Relaxed structures from a DFT study of In on Ru's site at the I2 stacking fault on (0001) in Ru (P63/mmc)

They can include metastable forms and reference structures, such as a clean host or a free molecule. Learned potentials proposed many of the starting structures, and made any amorphous part.

A guest at one site (InRu143), relaxed in r2SCAN:
144
Lattice="8.1128 -4.6839 0 0 9.3679 0 -1.3521 -0.7807 25.6536" pbc="T T T"
Ru 6.763 -3.903 2.08
Ru 2.706 -1.56 2.078
Ru 5.411 -1.561 2.083
Ru 1.353 0.781 2.096
Ru 4.057 0.781 2.081
Ru 6.762 0.782 2.083
Ru 0.002 3.123 2.078
Ru 2.705 3.122 2.081
Ru 5.408 3.123 2.08
Ru 1.354 5.466 2.083
Ru 4.058 5.465 2.083
Ru 0.001 7.809 2.08
Ru 4.061 -2.342 4.212
Ru 6.764 -2.34 4.22
Ru 0.001 0.001 4.212
Ru 2.709 0.001 4.214
Ru 5.414 0.001 4.21
Ru 1.355 2.346 4.214
Ru 4.06 2.344 4.221
Ru 6.761 2.342 4.211
Ru 0.003 4.688 4.212
Ru 2.708 4.688 4.21
Ru 5.409 4.684 4.211
Ru 1.356 7.027 4.22
Ru 6.756 -3.902 6.339
Ru 2.706 -1.567 6.338
Ru 1.352 0.781 6.349
Ru 4.063 0.781 6.341
Ru -0.004 3.127 6.338
Ru 2.708 3.128 6.341
Ru -0.001 7.801 6.339
Ru 5.416 -1.565 6.359
Ru 6.762 0.781 6.351
Ru 5.402 3.119 6.358
Ru 1.352 5.473 6.359
Ru 4.057 5.465 6.351
Ru -0.019 -0.011 8.415
Ru 2.723 -0.009 8.418
Ru 1.353 2.363 8.418
Ru 4.06 -2.34 8.46
Ru 6.776 -2.349 8.478
Ru 5.412 0 8.459
Ru 4.046 2.336 8.475
Ru 6.761 2.344 8.459
Ru 0.003 4.686 8.46
Ru 2.705 4.687 8.459
Ru 5.411 4.684 8.459
Ru 1.354 7.042 8.478
Ru 6.653 -3.919 10.617
Ru 2.758 -1.647 10.617
Ru 5.401 -1.566 10.6
Ru 4.15 0.764 10.618
Ru 6.752 0.776 10.592
Ru 5.4 3.117 10.599
Ru -0.048 3.212 10.617
Ru 2.737 3.212 10.618
Ru 1.345 5.461 10.6
Ru 4.048 5.459 10.592
Ru -0.068 7.721 10.617
In 1.348 0.778 10.684
Ru 5.441 -3.107 12.846
Ru 4.041 -0.765 12.824
Ru 6.77 -0.801 12.843
Ru 5.392 1.575 12.842
Ru 1.358 3.883 12.824
Ru 4.06 3.882 12.842
Ru 6.789 3.92 12.826
Ru 0.03 6.266 12.846
Ru 2.691 6.263 12.843
Ru 1.359 -0.85 12.912
Ru -0.057 1.602 12.912
Ru 2.773 1.601 12.91
Ru 4.054 -2.343 14.979
Ru 6.748 -2.336 14.982
Ru -0.005 -0.003 14.982
Ru 2.707 -0.002 14.982
Ru 5.406 0.001 14.98
Ru 1.352 2.346 14.982
Ru 4.065 2.347 14.982
Ru 6.761 2.34 14.98
Ru -0.002 4.682 14.979
Ru 2.704 4.682 14.98
Ru 5.407 4.685 14.98
Ru 1.351 7.012 14.982
Ru 5.406 -3.123 17.094
Ru 1.351 -0.78 17.096
Ru 4.056 -0.781 17.085
Ru 6.76 -0.778 17.093
Ru 0.001 1.56 17.096
Ru 2.702 1.56 17.098
Ru 5.411 1.56 17.093
Ru 1.352 3.903 17.085
Ru 4.057 3.906 17.093
Ru 6.761 3.903 17.085
Ru -0.002 6.243 17.094
Ru 2.706 6.243 17.093
Ru 4.054 -2.343 19.23
Ru 6.757 -2.344 19.223
Ru -0.005 -0.003 19.23
Ru 2.703 -0.003 19.228
Ru 5.405 -0.003 19.231
Ru 1.349 2.342 19.228
Ru 4.054 2.34 19.222
Ru 6.757 2.342 19.229
Ru -0.002 4.683 19.23
Ru 2.7 4.682 19.231
Ru 5.407 4.681 19.229
Ru 1.349 7.023 19.223
Ru 5.408 -3.123 21.361
Ru 1.351 -0.781 21.359
Ru 4.056 -0.781 21.355
Ru 6.759 -0.782 21.358
Ru -0.001 1.561 21.359
Ru 2.704 1.561 21.361
Ru 5.406 1.56 21.357
Ru 1.351 3.903 21.355
Ru 4.054 3.902 21.357
Ru 6.76 3.903 21.356
Ru -0.001 6.245 21.361
Ru 2.703 6.244 21.358
Ru 4.055 -2.343 23.486
Ru 6.758 -2.343 23.481
Ru -0.003 -0.002 23.486
Ru 2.703 -0.001 23.483
Ru 5.406 -0.001 23.487
Ru 1.351 2.342 23.483
Ru 4.055 2.341 23.481
Ru 6.759 2.341 23.484
Ru -0.001 4.683 23.486
Ru 2.701 4.682 23.487
Ru 5.406 4.683 23.484
Ru 1.35 7.024 23.481
Ru 5.411 -3.122 25.612
Ru -1.349 -0.779 25.605
Ru 1.354 -0.779 25.607
Ru 4.059 -0.779 25.609
Ru 6.762 -0.78 25.61
Ru 0.002 1.562 25.607
Ru 2.706 1.562 25.613
Ru 5.411 1.562 25.61
Ru 1.354 3.905 25.609
Ru 4.058 3.905 25.61
Ru 0.002 6.247 25.612
Ru 2.706 6.246 25.61

A guest at one site (InRu143), relaxed in r2SCAN:
144
Lattice="8.1128 -4.6839 0 0 9.3679 0 -1.3521 -0.7807 25.6536" pbc="T T T"
Ru 6.76 -3.902 2.082
Ru 2.704 -1.559 2.085
Ru 5.41 -1.56 2.076
Ru 1.356 0.783 2.081
Ru 4.059 0.783 2.075
Ru 6.762 0.781 2.074
Ru 0.002 3.121 2.085
Ru 2.707 3.124 2.075
Ru 5.412 3.125 2.086
Ru 1.354 5.465 2.076
Ru 4.057 5.466 2.074
Ru 0.001 7.805 2.082
Ru 4.057 -2.339 4.218
Ru 6.763 -2.328 4.199
Ru 0.004 0.002 4.225
Ru 2.718 -0.001 4.2
Ru 5.412 0.002 4.209
Ru 4.062 2.345 4.217
Ru 6.756 2.336 4.202
Ru 1.358 2.355 4.2
Ru 0.003 4.683 4.218
Ru 2.708 4.686 4.209
Ru 5.401 4.683 4.202
Ru 1.366 7.021 4.199
Ru 6.74 -3.891 6.288
Ru 5.405 -1.557 6.346
Ru 1.376 0.795 6.29
Ru 4.061 0.782 6.346
Ru 6.759 0.776 6.348
Ru 2.708 3.126 6.346
Ru 1.355 5.459 6.346
Ru 4.052 5.466 6.348
Ru 0 7.783 6.288
Ru 2.699 -1.559 6.351
Ru 0 3.117 6.351
Ru 5.414 3.126 6.352
Ru 4.059 -2.34 8.469
Ru 6.744 -2.295 8.472
In 0.002 0.001 8.537
Ru 2.757 -0.007 8.473
Ru 5.411 0.001 8.475
Ru 4.058 2.343 8.468
Ru 6.732 2.305 8.473
Ru 1.372 2.391 8.473
Ru 0.003 4.685 8.469
Ru 2.707 4.685 8.475
Ru 5.362 4.678 8.473
Ru 1.385 6.988 8.472
Ru 2.684 -1.563 10.599
Ru 5.394 -1.577 10.615
Ru 4.042 0.792 10.616
Ru 6.768 0.774 10.617
Ru -0.012 3.106 10.599
Ru 2.707 3.105 10.616
Ru 5.406 3.121 10.6
Ru 1.331 5.46 10.615
Ru 4.055 5.474 10.617
Ru 6.671 -3.858 10.715
Ru 1.431 0.826 10.717
Ru -0.005 7.706 10.715
Ru 5.412 -3.119 12.836
Ru 1.349 -0.77 12.838
Ru 0.008 1.553 12.838
Ru 2.708 1.563 12.831
Ru 6.778 3.914 12.842
Ru 0.005 6.247 12.836
Ru 4.075 -0.772 12.854
Ru 6.761 -0.768 12.852
Ru 5.417 1.555 12.852
Ru 1.369 3.915 12.854
Ru 4.055 3.913 12.852
Ru 2.715 6.239 12.852
Ru 4.046 -2.338 14.985
Ru 6.755 -2.343 14.985
Ru -0.001 -0.001 14.982
Ru 2.705 0 14.984
Ru 5.407 -0.001 14.972
Ru 1.352 2.342 14.984
Ru 4.061 2.345 14.987
Ru 6.759 2.339 14.984
Ru -0.001 4.673 14.985
Ru 2.702 4.683 14.972
Ru 5.405 4.684 14.984
Ru 1.349 7.021 14.985
Ru 5.407 -3.122 17.087
Ru 1.352 -0.782 17.089
Ru 4.056 -0.78 17.096
Ru 6.759 -0.781 17.094
Ru -0.001 1.562 17.089
Ru 2.705 1.562 17.085
Ru 5.408 1.56 17.093
Ru 1.352 3.902 17.096
Ru 4.055 3.904 17.093
Ru 6.758 3.902 17.09
Ru 0 6.243 17.087
Ru 2.703 6.244 17.094
Ru 4.052 -2.343 19.225
Ru 6.757 -2.346 19.228
Ru -0.005 -0.003 19.223
Ru 2.7 -0.001 19.224
Ru 5.405 -0.002 19.218
Ru 1.349 2.338 19.224
Ru 4.054 2.341 19.227
Ru 6.758 2.341 19.226
Ru -0.003 4.681 19.225
Ru 2.7 4.682 19.218
Ru 5.407 4.682 19.226
Ru 1.347 7.025 19.228
Ru 5.406 -3.122 21.353
Ru 1.351 -0.781 21.355
Ru 4.055 -0.781 21.357
Ru 6.758 -0.782 21.355
Ru -0.001 1.56 21.355
Ru 2.703 1.56 21.352
Ru 5.407 1.56 21.356
Ru 1.351 3.902 21.357
Ru 4.054 3.903 21.356
Ru 6.76 3.903 21.363
Ru -0.001 6.243 21.353
Ru 2.702 6.244 21.355
Ru 4.054 -2.343 23.482
Ru 6.758 -2.343 23.483
Ru -0.002 -0.001 23.477
Ru 2.703 -0.001 23.481
Ru 5.407 -0.002 23.479
Ru 1.351 2.341 23.481
Ru 4.055 2.341 23.483
Ru 6.759 2.341 23.477
Ru -0.002 4.682 23.482
Ru 2.702 4.683 23.479
Ru 5.407 4.683 23.477
Ru 1.35 7.024 23.483
Ru 2.705 -3.121 25.606
Ru 5.411 -3.122 25.601
Ru -1.35 -0.779 25.618
Ru 1.353 -0.779 25.601
Ru 4.059 -0.78 25.607
Ru 0.002 1.561 25.601
Ru 2.707 1.563 25.603
Ru 5.412 1.564 25.602
Ru -1.35 3.903 25.606
Ru 1.354 3.905 25.607
Ru 4.06 3.905 25.602
Ru 0.002 6.247 25.601

A guest at one site (InRu143), relaxed in r2SCAN:
144
Lattice="8.1128 -4.6839 0 0 9.3679 0 -1.3521 -0.7807 25.6536" pbc="T T T"
Ru 6.751 -3.897 2.067
Ru 2.707 -1.573 2.066
Ru 5.413 -1.562 2.081
Ru 1.354 0.782 2.088
Ru 4.071 0.787 2.066
Ru 6.762 0.782 2.075
Ru -0.009 3.13 2.066
Ru 2.717 3.132 2.066
Ru 5.408 3.122 2.079
Ru 1.354 5.469 2.081
Ru 4.058 5.465 2.075
Ru 0 7.795 2.067
Ru -0.03 -0.017 4.142
Ru 2.74 -0.017 4.141
Ru 1.355 2.381 4.141
Ru 4.064 -2.341 4.208
Ru 6.768 -2.341 4.219
Ru 5.415 -0.001 4.209
Ru 4.058 2.343 4.219
Ru 6.76 2.343 4.208
Ru 0.005 4.69 4.208
Ru 2.707 4.689 4.209
Ru 5.409 4.682 4.208
Ru 1.357 7.031 4.219
In 1.353 0.781 6.338
Ru 6.705 -3.898 6.361
Ru 2.727 -1.612 6.363
Ru 5.406 -1.561 6.363
Ru 4.111 0.786 6.361
Ru 6.761 0.78 6.364
Ru 5.41 3.123 6.365
Ru -0.033 3.168 6.363
Ru 2.736 3.167 6.361
Ru 1.351 5.463 6.363
Ru 4.056 5.465 6.364
Ru -0.024 7.755 6.361
Ru 4.064 -2.344 8.489
Ru 6.765 -2.342 8.479
Ru -0.023 -0.013 8.547
Ru 5.415 -0.004 8.488
Ru 4.056 2.342 8.479
Ru 6.756 2.34 8.489
Ru 0.002 4.692 8.489
Ru 2.704 4.691 8.488
Ru 5.405 4.681 8.489
Ru 1.354 7.03 8.479
Ru 2.725 -0.011 8.55
Ru 1.353 2.366 8.55
Ru 6.74 -3.916 10.631
Ru 2.708 -1.573 10.633
Ru 5.4 -1.564 10.611
Ru 1.34 0.774 10.602
Ru 4.064 0.767 10.63
Ru 6.749 0.774 10.621
Ru -0.009 3.132 10.633
Ru 2.696 3.136 10.63
Ru 5.401 3.118 10.616
Ru 1.345 5.459 10.611
Ru 4.045 5.458 10.621
Ru -0.021 7.796 10.631
Ru 4.06 -0.774 12.844
Ru 5.414 1.568 12.849
Ru 1.359 3.903 12.844
Ru 4.065 3.904 12.849
Ru 6.773 3.91 12.845
Ru 5.419 -3.118 12.852
Ru 1.361 -0.787 12.854
Ru 6.771 -0.777 12.851
Ru -0.001 1.572 12.854
Ru 2.723 1.572 12.856
Ru 0.009 6.252 12.852
Ru 2.713 6.253 12.851
Ru 4.055 -2.343 14.981
Ru 6.759 -2.343 14.978
Ru -0.001 0 14.979
Ru 2.703 -0.001 14.976
Ru 5.407 -0.001 14.981
Ru 1.351 2.341 14.976
Ru 4.056 2.341 14.979
Ru 6.759 2.341 14.98
Ru -0.001 4.683 14.981
Ru 2.702 4.683 14.981
Ru 5.407 4.683 14.98
Ru 1.351 7.025 14.978
Ru 5.408 -3.124 17.088
Ru 1.351 -0.78 17.087
Ru 4.056 -0.78 17.085
Ru 6.76 -0.78 17.087
Ru 0 1.56 17.087
Ru 2.703 1.561 17.088
Ru 5.409 1.56 17.086
Ru 1.352 3.902 17.085
Ru 4.056 3.904 17.086
Ru 6.762 3.904 17.085
Ru -0.001 6.246 17.088
Ru 2.704 6.244 17.087
Ru 4.054 -2.343 19.222
Ru 6.758 -2.343 19.22
Ru -0.004 -0.003 19.229
Ru 2.702 -0.002 19.221
Ru 5.405 -0.003 19.223
Ru 1.35 2.341 19.221
Ru 4.054 2.341 19.219
Ru 6.757 2.341 19.222
Ru -0.002 4.682 19.222
Ru 2.7 4.682 19.223
Ru 5.406 4.681 19.222
Ru 1.35 7.024 19.22
Ru 1.351 -0.781 21.349
Ru -0.001 1.56 21.349
Ru 5.407 -3.123 21.352
Ru 4.055 -0.781 21.351
Ru 6.759 -0.781 21.351
Ru 2.704 1.561 21.352
Ru 5.407 1.561 21.351
Ru 1.351 3.903 21.351
Ru 4.055 3.903 21.351
Ru 6.76 3.903 21.35
Ru -0.001 6.244 21.352
Ru 2.703 6.244 21.351
Ru 4.055 -2.343 23.476
Ru 6.759 -2.344 23.471
Ru -0.001 0 23.488
Ru 2.701 -0.001 23.472
Ru 5.407 -0.001 23.477
Ru 1.35 2.34 23.472
Ru 4.054 2.341 23.475
Ru 6.759 2.342 23.473
Ru -0.002 4.684 23.476
Ru 2.703 4.683 23.477
Ru 5.408 4.683 23.473
Ru 1.35 7.025 23.471
Ru 5.412 -3.121 25.606
Ru 1.357 -0.781 25.603
Ru 4.06 -0.78 25.6
Ru 6.762 -0.778 25.6
Ru 0.002 1.565 25.603
Ru 2.706 1.562 25.606
Ru 5.41 1.562 25.6
Ru 1.355 3.906 25.6
Ru 4.057 3.904 25.6
Ru 6.761 3.904 25.603
Ru 0.003 6.247 25.606
Ru 2.708 6.245 25.6

A guest at one site (InRu143), relaxed in r2SCAN:
144
Lattice="8.1128 -4.6839 0 0 9.3679 0 -1.3521 -0.7807 25.6536" pbc="T T T"
Ru 6.705 -3.896 2.089
Ru 2.728 -1.613 2.089
Ru 5.407 -1.559 2.089
In 1.354 0.782 2.095
Ru 4.113 0.787 2.089
Ru 6.762 0.781 2.089
Ru 5.412 3.125 2.088
Ru -0.032 3.169 2.089
Ru 2.738 3.169 2.089
Ru 1.353 5.462 2.089
Ru 4.058 5.465 2.089
Ru -0.022 7.755 2.089
Ru 4.063 -2.341 4.237
Ru 6.768 -2.341 4.226
Ru 5.414 -0.001 4.237
Ru 4.057 2.342 4.226
Ru 6.761 2.344 4.237
Ru 0.004 4.689 4.237
Ru 2.706 4.689 4.237
Ru 5.41 4.683 4.237
Ru 1.357 7.032 4.226
Ru -0.029 -0.017 4.303
Ru 2.738 -0.016 4.304
Ru 1.355 2.379 4.304
Ru 6.751 -3.898 6.385
Ru 2.706 -1.573 6.387
Ru 5.412 -1.564 6.368
Ru 1.353 0.781 6.363
Ru 4.068 0.786 6.385
Ru 6.761 0.781 6.376
Ru -0.01 3.13 6.387
Ru 2.715 3.13 6.385
Ru 5.406 3.121 6.37
Ru 1.352 5.469 6.368
Ru 4.057 5.465 6.376
Ru 0 7.795 6.385
Ru 4.06 -2.342 8.488
Ru 6.762 -2.341 8.482
Ru 0 0 8.484
Ru 2.707 0.001 8.485
Ru 5.411 0 8.488
Ru 1.354 2.344 8.485
Ru 4.059 2.343 8.482
Ru 6.762 2.342 8.488
Ru 0.002 4.687 8.488
Ru 2.706 4.686 8.488
Ru 5.409 4.685 8.488
Ru 1.354 7.027 8.482
Ru 6.755 -3.913 10.621
Ru 2.699 -1.565 10.623
Ru 5.399 -1.563 10.617
Ru 1.343 0.775 10.601
Ru 4.05 0.771 10.62
Ru 6.751 0.775 10.613
Ru -0.006 3.12 10.623
Ru 2.693 3.122 10.62
Ru 5.401 3.119 10.62
Ru 1.346 5.457 10.617
Ru 4.046 5.459 10.613
Ru -0.011 7.807 10.621
Ru 5.421 -3.118 12.844
Ru 1.363 -0.781 12.841
Ru 4.063 -0.778 12.835
Ru 6.772 -0.78 12.839
Ru 0.005 1.571 12.841
Ru 2.714 1.567 12.844
Ru 5.413 1.569 12.838
Ru 1.358 3.908 12.835
Ru 4.065 3.903 12.838
Ru 6.767 3.907 12.836
Ru 0.01 6.254 12.844
Ru 2.71 6.254 12.839
Ru 4.055 -2.343 14.969
Ru 6.76 -2.343 14.969
Ru -0.002 -0.001 14.973
Ru 2.703 0 14.97
Ru 5.407 -0.002 14.97
Ru 1.351 2.341 14.97
Ru 4.054 2.341 14.969
Ru 6.759 2.341 14.969
Ru -0.001 4.683 14.969
Ru 2.702 4.683 14.97
Ru 5.407 4.683 14.969
Ru 1.351 7.026 14.969
Ru 5.408 -3.123 17.08
Ru 1.351 -0.78 17.075
Ru 4.056 -0.781 17.077
Ru 6.759 -0.78 17.078
Ru 0 1.56 17.075
Ru 2.703 1.561 17.081
Ru 5.409 1.56 17.078
Ru 1.352 3.903 17.077
Ru 4.055 3.904 17.078
Ru 6.761 3.904 17.075
Ru -0.001 6.245 17.08
Ru 2.704 6.244 17.078
Ru 4.054 -2.344 19.212
Ru 6.757 -2.345 19.208
Ru -0.003 -0.002 19.229
Ru 2.7 -0.002 19.209
Ru 5.406 -0.002 19.214
Ru 1.348 2.339 19.209
Ru 4.052 2.34 19.21
Ru 6.758 2.342 19.209
Ru -0.003 4.683 19.212
Ru 2.701 4.682 19.214
Ru 5.407 4.682 19.209
Ru 1.348 7.025 19.208
Ru 5.407 -3.124 21.35
Ru 1.353 -0.783 21.345
Ru 4.057 -0.781 21.341
Ru 6.758 -0.78 21.342
Ru -0.001 1.563 21.345
Ru 2.703 1.56 21.35
Ru 5.406 1.559 21.341
Ru 1.352 3.904 21.341
Ru 4.053 3.902 21.341
Ru 6.758 3.902 21.345
Ru -0.001 6.245 21.35
Ru 2.704 6.243 21.342
Ru 4.057 -2.345 23.478
Ru 6.749 -2.336 23.46
Ru -0.002 -0.001 23.48
Ru 2.714 0.003 23.461
Ru 5.406 -0.002 23.472
Ru 1.36 2.348 23.461
Ru 4.052 2.339 23.477
Ru 6.757 2.329 23.461
Ru -0.002 4.686 23.478
Ru 2.702 4.683 23.472
Ru 5.396 4.688 23.461
Ru 1.351 7.013 23.46
Ru 1.382 -0.796 25.535
Ru 0.001 1.595 25.535
Ru 6.734 3.888 25.536
Ru 2.71 -3.123 25.599
Ru 5.415 -3.123 25.609
Ru 4.061 -0.782 25.599
Ru 2.703 1.561 25.609
Ru 5.407 1.561 25.599
Ru -1.35 3.909 25.599
Ru 1.353 3.908 25.599
Ru 4.055 3.902 25.599
Ru 0.003 6.251 25.609

A guest at one site (InRu143), relaxed in r2SCAN:
144
Lattice="8.1128 -4.6839 0 0 9.3679 0 -1.3521 -0.7807 25.6536" pbc="T T T"
Ru 2.702 -1.56 2.092
Ru 5.406 -1.56 2.103
Ru 4.06 0.785 2.103
Ru 6.764 0.778 2.103
Ru 0 3.12 2.092
Ru 2.71 3.124 2.103
Ru 5.412 3.125 2.091
Ru 1.352 5.462 2.103
Ru 4.056 5.469 2.103
Ru 6.733 -3.885 2.17
Ru 1.384 0.799 2.168
Ru 0.002 7.773 2.17
Ru 4.056 -2.338 4.229
Ru 6.763 -2.327 4.248
Ru 0.003 0.002 4.224
Ru 2.719 -0.003 4.246
Ru 5.412 0.002 4.235
Ru 4.063 2.346 4.232
Ru 6.753 2.335 4.246
Ru 1.357 2.356 4.246
Ru 0.003 4.682 4.229
Ru 2.708 4.686 4.235
Ru 5.399 4.681 4.246
Ru 1.366 7.02 4.248
Ru 6.759 -3.902 6.372
Ru 2.705 -1.561 6.368
Ru 5.408 -1.559 6.375
Ru 1.354 0.782 6.373
Ru 4.059 0.781 6.375
Ru 6.76 0.779 6.376
Ru 0.001 3.123 6.368
Ru 2.705 3.125 6.375
Ru 5.409 3.123 6.368
Ru 1.353 5.463 6.375
Ru 4.055 5.465 6.376
Ru 0 7.804 6.372
Ru 4.056 -2.341 8.483
Ru 6.762 -2.341 8.486
Ru 0.001 0.001 8.472
Ru 2.705 0.001 8.486
Ru 5.41 0.001 8.482
Ru 1.353 2.342 8.486
Ru 4.059 2.344 8.484
Ru 6.762 2.344 8.485
Ru 0.001 4.683 8.483
Ru 2.705 4.685 8.482
Ru 5.411 4.684 8.485
Ru 1.353 7.027 8.486
Ru 6.749 -3.905 10.614
Ru 2.694 -1.566 10.61
Ru 5.4 -1.567 10.611
Ru 1.346 0.777 10.617
Ru 4.047 0.777 10.611
Ru 6.754 0.777 10.613
Ru -0.01 3.116 10.61
Ru 2.697 3.116 10.611
Ru 5.398 3.117 10.609
Ru 1.343 5.461 10.611
Ru 4.05 5.46 10.613
Ru -0.007 7.798 10.614
Ru 5.415 -3.119 12.834
Ru 1.359 -0.773 12.835
Ru 4.068 -0.773 12.838
Ru 6.767 -0.772 12.837
Ru 0.01 1.564 12.835
Ru 2.708 1.564 12.832
Ru 5.419 1.564 12.837
Ru 1.364 3.909 12.838
Ru 4.063 3.911 12.837
Ru 6.774 3.911 12.847
Ru 0.007 6.249 12.834
Ru 2.715 6.246 12.837
Ru 4.054 -2.342 14.966
Ru 6.76 -2.342 14.967
Ru -0.002 -0.001 14.964
Ru 2.703 -0.001 14.966
Ru 5.407 -0.001 14.965
Ru 1.351 2.342 14.966
Ru 4.056 2.341 14.967
Ru 6.759 2.342 14.963
Ru -0.001 4.682 14.966
Ru 2.703 4.683 14.965
Ru 5.408 4.683 14.963
Ru 1.351 7.025 14.967
Ru 5.409 -3.123 17.069
Ru 1.351 -0.781 17.07
Ru 4.056 -0.781 17.075
Ru 6.76 -0.782 17.074
Ru -0.001 1.56 17.07
Ru 2.705 1.562 17.072
Ru 5.409 1.562 17.071
Ru 1.352 3.903 17.075
Ru 4.057 3.903 17.071
Ru 6.761 3.903 17.088
Ru 0 6.245 17.069
Ru 2.703 6.245 17.074
Ru 4.052 -2.343 19.208
Ru 6.758 -2.346 19.216
Ru -0.001 -0.001 19.212
Ru 2.702 -0.001 19.207
Ru 5.405 -0.003 19.207
Ru 1.35 2.341 19.207
Ru 4.055 2.341 19.216
Ru 6.758 2.337 19.211
Ru -0.003 4.681 19.208
Ru 2.7 4.682 19.207
Ru 5.403 4.684 19.211
Ru 1.347 7.025 19.216
Ru 5.405 -3.111 21.331
Ru 1.363 -0.786 21.332
Ru 4.055 -0.781 21.341
Ru 6.759 -0.785 21.349
Ru 0.001 1.573 21.332
Ru 2.705 1.562 21.348
Ru 5.397 1.552 21.333
Ru 1.351 3.903 21.341
Ru 4.043 3.898 21.333
Ru 0.009 6.237 21.331
Ru 2.7 6.246 21.349
Ru 6.759 3.902 21.352
Ru 0.027 0.016 23.405
Ru 6.759 2.309 23.405
Ru 5.379 4.699 23.405
Ru 4.05 -2.341 23.47
Ru 6.757 -2.348 23.48
Ru 2.705 0.001 23.47
Ru 5.407 -0.006 23.47
Ru 1.353 2.342 23.47
Ru 4.057 2.343 23.48
Ru -0.003 4.678 23.47
Ru 2.698 4.685 23.47
Ru 1.345 7.026 23.48
Ru 2.709 -3.122 25.613
Ru 5.388 -3.07 25.613
In -1.351 -0.78 25.617
Ru 1.411 -0.785 25.613
Ru 4.059 -0.779 25.613
Ru 5.379 1.518 25.613
Ru 0.025 1.614 25.613
Ru 2.705 1.561 25.613
Ru -1.349 3.907 25.613
Ru 1.355 3.904 25.613
Ru 4.004 3.899 25.613
Ru 0.035 6.201 25.613
